Relaxed crystal structures

La3GeSe2 (Immm), relaxed in r2SCAN+rVV10:
{"group": "Immm", "cell": {"a": 4.365, "b": 6.138, "c": 13.051}, "sites": [["La", "2a", 0, 0, 0], ["La", "4i", 0, 0, 0.3384], ["Ge", "2d", 0.5, 0, 0.5], ["Se", "4j", 0.5, 0, 0.1671]]}

Mg2Ni3Ge (R-3m), relaxed in r2SCAN+rVV10:
{"group": "R-3m", "cell": {"a": 4.964, "c": 11.215}, "sites": [["Mg", "6c", 0, 0, 0.3755], ["Ni", "9d", 0.5, 0, 0.5], ["Ge", "3a", 0, 0, 0]]}

Mg2Ni3Ge (P63/mmc), relaxed in r2SCAN+rVV10:
{"group": "P6_3/mmc", "cell": {"a": 4.936, "c": 7.535}, "sites": [["Mg", "4f", "1/3", "2/3", 0.5647], ["Ni", "6h", 0.1717, 0.3434, 0.25], ["Ge", "2a", 0, 0, 0]]}

Co3Al2Ge (P-3m1), relaxed in r2SCAN+rVV10:
{"group": "P-3m1", "cell": {"a": 4.002, "c": 4.908}, "sites": [["Ge", "1a", 0, 0, 0], ["Al", "2d", "1/3", "2/3", 0.3419], ["Co", "1b", 0, 0, 0.5], ["Co", "2d", "1/3", "2/3", 0.8396]]}

Ca2Ni3Ge (R-3m), relaxed in r2SCAN+rVV10:
{"group": "R-3m", "cell": {"a": 5.222, "c": 11.955}, "sites": [["Ca", "6c", 0, 0, 0.3749], ["Ni", "9d", 0.5, 0, 0.5], ["Ge", "3a", 0, 0, 0]]}
